Relaxed structures: Pm-3m LaZn(100) on Fm-3m TiN(100)

5 cells of LaZn(100) on 8 of TiN(100), with [02-1] along [001]; the film is strained by +1.3% and +1.3% in the plane and −1.8% along its normal. The learned potential PET-MAD placed the film on the substrate, for up to three pairs of terminations. DFT then relaxed up to 6 Å on each side of the interface, with the rest of the substrate held and the rest of the film rigid, and the same atoms of each slab alone.

The interface (20 La, 48 N, 48 Ti and 20 Zn atoms), relaxed in r2SCAN+rVV10:
136
Lattice="5.9858 5.9858 0 -5.9858 5.9858 0 0 0 38.4" pbc="T T F"
N -2.991 2.993 6.727
N 0.001 2.993 6.727
N -5.984 5.985 6.727
N -2.992 5.985 6.727
N 0.001 5.985 6.727
N 2.994 5.985 6.727
N -2.992 8.978 6.727
N 0.001 8.978 6.727
Ti -1.496 4.487 6.91
Ti 1.496 4.487 6.91
Ti -4.489 7.48 6.91
Ti -1.496 7.48 6.91
Ti 1.496 7.48 6.91
Ti 4.489 7.48 6.91
Ti -1.496 10.473 6.91
Ti 1.496 10.473 6.91
Ti -0.002 2.991 8.911
Ti 2.991 2.991 8.911
N -1.497 4.488 8.89
N 1.496 4.488 8.89
Ti -2.995 5.984 8.911
Ti -0.002 5.984 8.911
Ti 2.991 5.984 8.911
Ti 5.984 5.984 8.911
N -4.49 7.481 8.89
N -1.497 7.481 8.89
N 1.496 7.481 8.89
N 4.489 7.481 8.89
Ti -0.002 8.977 8.911
Ti 2.991 8.977 8.911
N -1.497 10.473 8.89
N 1.496 10.473 8.89
Ti 1.494 1.496 10.991
N -0.001 2.992 11.02
N 2.992 2.992 11.02
Ti -1.499 4.489 10.991
Ti 1.494 4.489 10.991
Ti 4.487 4.489 10.991
N -2.993 5.984 11.02
N -0.001 5.984 11.02
N 2.992 5.984 11.02
N 5.985 5.984 11.02
Ti -1.499 7.482 10.991
Ti 1.494 7.482 10.991
Ti 4.487 7.482 10.991
N -0.001 8.977 11.02
N 2.992 8.977 11.02
Ti 1.494 10.475 10.991
Ti -2.997 3.008 13.13
Ti -0.008 3.004 13.135
Ti 2.985 2.997 13.138
N -4.489 4.491 13.102
N -1.497 4.489 13.084
N 1.497 4.489 13.109
N 4.487 4.491 13.114
Ti -2.983 5.973 13.125
Ti -0.002 5.976 13.139
Ti 2.985 5.981 13.146
N -4.491 7.478 13.097
N -1.497 7.485 13.096
N 1.496 7.483 13.112
N 4.486 7.476 13.096
Ti -0.001 8.976 13.137
Ti 0.007 11.963 13.13
Ti -1.501 4.478 15.187
Ti 1.5 4.487 15.241
N -2.993 5.985 15.241
Ti -4.489 7.473 15.216
Ti -1.493 7.494 15.221
Ti 1.504 7.495 15.248
Ti 4.477 7.47 15.216
Ti 1.489 10.469 15.213
N 0.002 2.992 15.254
N 2.991 2.994 15.259
Ti 4.49 4.49 15.258
N 0.005 5.987 15.261
N 2.983 5.983 15.278
N 0.001 8.98 15.274
N 2.989 8.973 15.256
N -0.004 11.965 15.262
N -1.49 1.5 17.248
Ti -2.988 3.032 17.32
Ti -0.016 3.007 17.27
Ti 2.983 2.998 17.291
N -4.479 4.503 17.341
N -1.491 4.481 17.33
Ti -2.958 5.943 17.294
Ti -5.976 5.975 17.316
Ti -0.008 5.963 17.28
Ti 2.946 5.969 17.325
N -4.485 7.472 17.287
N -1.492 7.468 17.272
Ti 0.022 8.99 17.333
N 1.466 4.48 17.482
N 4.478 4.479 17.467
N 1.498 7.497 17.46
Zn 4.436 7.413 19.213
Zn -1.383 7.358 19.283
Zn -4.263 7.489 19.321
Zn -4.459 4.751 19.529
Zn -2.102 3.678 20.117
La -1.597 10.328 20.211
La 0.989 4.435 20.316
La 1.532 7.708 20.27
La -0.177 1.216 21.639
La -2.739 6.244 21.584
Zn 0.871 10.219 22.403
Zn 3.053 6.002 22.706
Zn 2.238 2.937 22.831
Zn -1.551 3.715 22.782
Zn -0.18 7.545 22.926
La -0.245 1.426 24.71
La 0.952 5.018 24.71
La -2.639 6.215 24.71
La 2.149 8.609 24.71
La -1.442 9.806 24.71
Zn 2.149 2.623 26.544
Zn -1.442 3.82 26.544
Zn 3.346 6.215 26.544
Zn -0.245 7.412 26.544
Zn 0.952 11.003 26.544
La -0.246 1.423 28.31
La 0.951 5.014 28.31
La -2.641 6.211 28.31
La 2.148 8.605 28.31
La -1.444 9.803 28.31
Zn 2.15 2.616 30.212
Zn -1.441 3.813 30.212
Zn 3.348 6.207 30.212
Zn -0.244 7.404 30.212
Zn 0.953 10.996 30.212
La -0.247 1.411 31.82
La 0.951 5.003 31.82
La -2.641 6.2 31.82
La 2.148 8.594 31.82
La -1.444 9.791 31.82

The strained slab of Pm-3m LaZn(100) alone (20 La and 20 Zn atoms), relaxed in r2SCAN+rVV10:
40
Lattice="5.9858 5.9858 0 -5.9858 5.9858 0 0 0 25.6" pbc="T T F"
Zn 0.941 10.842 6.323
Zn 1.831 2.955 6.556
Zn -0.978 3.967 6.558
Zn 2.843 5.762 6.557
Zn 0.041 6.777 6.558
La -0.366 1.181 8.071
La -2.745 6.167 8.075
La 2.238 8.543 8.079
La -1.371 9.549 8.074
La 0.934 4.863 8.598
Zn 0.934 10.85 9.988
Zn 2.197 2.373 10.088
Zn -1.554 3.602 10.089
Zn 3.427 6.125 10.087
Zn -0.327 7.355 10.087
La -0.262 1.273 11.941
La 0.935 4.864 11.941
La -2.656 6.061 11.941
La 2.133 8.456 11.941
La -1.459 9.653 11.941
Zn 2.133 2.47 13.775
Zn -1.459 3.667 13.775
Zn 3.33 6.061 13.775
Zn -0.262 7.259 13.775
Zn 0.935 10.85 13.775
La -0.263 1.269 15.541
La 0.934 4.861 15.541
La -2.658 6.058 15.541
La 2.131 8.452 15.541
La -1.46 9.649 15.541
Zn 2.134 2.462 17.443
Zn -1.458 3.659 17.443
Zn 3.331 6.054 17.443
Zn -0.261 7.251 17.443
Zn 0.936 10.842 17.443
La -0.263 1.258 19.05
La 0.934 4.849 19.05
La -2.658 6.047 19.05
La 2.131 8.441 19.05
La -1.46 9.638 19.05

The interface (20 La, 48 N, 48 Ti and 20 Zn atoms), relaxed in r2SCAN+rVV10:
136
Lattice="5.9858 5.9858 0 -5.9858 5.9858 0 0 0 40.32" pbc="T T F"
N -2.991 2.993 7.324
N 0.001 2.993 7.324
N -5.984 5.985 7.324
N -2.992 5.985 7.324
N 0.001 5.985 7.324
N 2.994 5.985 7.324
N -2.992 8.978 7.324
N 0.001 8.978 7.324
Ti -1.496 4.487 7.507
Ti 1.496 4.487 7.507
Ti -4.489 7.48 7.507
Ti -1.496 7.48 7.507
Ti 1.496 7.48 7.507
Ti 4.489 7.48 7.507
Ti -1.496 10.473 7.507
Ti 1.496 10.473 7.507
Ti -0.002 2.991 9.508
Ti 2.991 2.991 9.508
N -1.497 4.488 9.488
N 1.496 4.488 9.488
Ti -2.995 5.984 9.508
Ti -0.002 5.984 9.508
Ti 2.991 5.984 9.508
Ti 5.984 5.984 9.508
N -4.49 7.481 9.488
N -1.497 7.481 9.488
N 1.496 7.481 9.488
N 4.489 7.481 9.488
Ti -0.002 8.977 9.508
Ti 2.991 8.977 9.508
N -1.497 10.473 9.488
N 1.496 10.473 9.488
Ti 1.494 1.496 11.588
N -0.001 2.992 11.618
N 2.992 2.992 11.618
Ti -1.499 4.489 11.588
Ti 1.494 4.489 11.588
Ti 4.487 4.489 11.588
N -2.993 5.984 11.618
N -0.001 5.984 11.618
N 2.992 5.984 11.618
N 5.985 5.984 11.618
Ti -1.499 7.482 11.588
Ti 1.494 7.482 11.588
Ti 4.487 7.482 11.588
N -0.001 8.977 11.618
N 2.992 8.977 11.618
Ti 1.494 10.475 11.588
N -1.497 1.496 13.678
N 1.497 1.504 13.705
Ti -0.022 2.994 13.739
N -1.499 4.489 13.679
N 1.503 4.486 13.704
Ti -2.997 5.964 13.74
Ti -0.001 5.985 13.737
Ti 2.993 6.006 13.739
Ti 5.984 5.985 13.737
N -1.507 7.484 13.705
N 1.495 7.48 13.679
Ti 0.02 8.975 13.74
Ti 2.991 8.977 13.704
N -1.501 10.466 13.705
N 1.494 10.473 13.68
Ti 2.991 2.992 13.755
N 2.991 8.977 15.745
Ti -1.452 1.474 15.771
Ti 1.506 1.521 15.844
N -0.003 3.005 15.84
Ti -1.479 4.534 15.774
Ti 1.52 4.478 15.843
N -3.007 5.984 15.842
N -0.003 5.985 15.837
N 3.004 5.986 15.839
N 5.985 5.985 15.837
Ti 1.471 7.436 15.773
Ti -1.525 7.492 15.845
N -0.001 8.965 15.842
Ti -1.508 10.448 15.844
Ti 1.45 10.496 15.776
N 2.991 2.993 15.891
Ti 2.992 8.973 17.668
Ti -0.088 3.05 17.841
Ti -3.054 5.899 17.846
Ti -0.005 5.982 17.824
Ti 5.984 5.986 17.823
Ti 3.05 6.073 17.841
Ti 0.086 8.919 17.845
Ti 2.99 2.996 17.919
N -1.494 1.54 18.005
N -1.546 4.489 18.01
N 1.539 7.476 18.009
N 1.493 10.427 18.014
N 1.466 1.498 18.065
N 1.496 4.518 18.064
N -1.5 7.454 18.066
N -1.47 10.474 18.065
La -2.987 3.057 20.494
La 0.889 1.544 20.589
La 1.532 5.122 20.584
La -1.531 6.907 20.591
La -0.897 10.452 20.59
Zn -0.75 4.089 22.387
Zn -4.065 5.258 22.395
Zn 4.051 6.776 22.364
Zn 0.769 7.939 22.373
Zn 2.98 3.017 22.495
La 0.568 1.774 24.171
La 1.751 5.438 24.171
La -1.751 6.592 24.172
La -0.581 10.247 24.166
La -2.993 3.019 24.343
Zn 2.991 3.021 26.022
Zn -0.6 4.218 26.022
Zn -4.191 5.415 26.022
Zn 4.189 6.612 26.022
Zn 0.597 7.809 26.022
La 0.597 1.823 27.857
La -2.994 3.02 27.857
La 1.794 5.415 27.857
La -1.797 6.612 27.857
La -0.6 10.203 27.857
Zn 2.998 3.022 29.688
Zn -0.593 4.219 29.688
Zn -4.185 5.416 29.688
Zn 4.195 6.614 29.688
Zn 0.604 7.811 29.688
La 0.599 1.815 31.52
La -2.993 3.012 31.52
La 1.796 5.407 31.52
La -1.796 6.604 31.52
La -0.598 10.195 31.52
Zn 2.996 3.013 33.13
Zn -0.595 4.21 33.13
Zn -4.186 5.407 33.13
Zn 4.194 6.604 33.13
Zn 0.602 7.801 33.13

The strained slab of Pm-3m LaZn(100) alone (20 La and 20 Zn atoms), relaxed in r2SCAN+rVV10:
40
Lattice="5.9858 5.9858 0 -5.9858 5.9858 0 0 0 25.6" pbc="T T F"
La 0.592 1.825 6.617
La -3.001 3.023 6.623
La 1.787 5.417 6.618
La -1.802 6.615 6.617
La -0.607 10.207 6.619
Zn 2.987 3.021 8.215
Zn -0.605 4.218 8.216
Zn -4.195 5.416 8.216
Zn 4.184 6.613 8.217
Zn 0.594 7.81 8.217
La 0.595 1.823 10.044
La 1.793 5.415 10.045
La -1.798 6.612 10.044
La -0.601 10.204 10.045
La -2.996 3.021 10.053
Zn 2.987 3.024 11.868
Zn -0.604 4.221 11.868
Zn -4.196 5.418 11.868
Zn 4.184 6.615 11.868
Zn 0.593 7.812 11.868
La 0.593 1.827 13.703
La -2.999 3.024 13.703
La 1.79 5.418 13.703
La -1.801 6.615 13.703
La -0.604 10.207 13.703
Zn 2.994 3.025 15.534
Zn -0.598 4.223 15.534
Zn -4.189 5.42 15.534
Zn 4.191 6.617 15.534
Zn 0.599 7.814 15.534
La 0.594 1.818 17.366
La -2.997 3.015 17.366
La 1.792 5.41 17.366
La -1.8 6.607 17.366
La -0.603 10.198 17.366
Zn 2.992 3.016 18.976
Zn -0.599 4.213 18.976
Zn -4.191 5.41 18.976
Zn 4.189 6.607 18.976
Zn 0.598 7.804 18.976
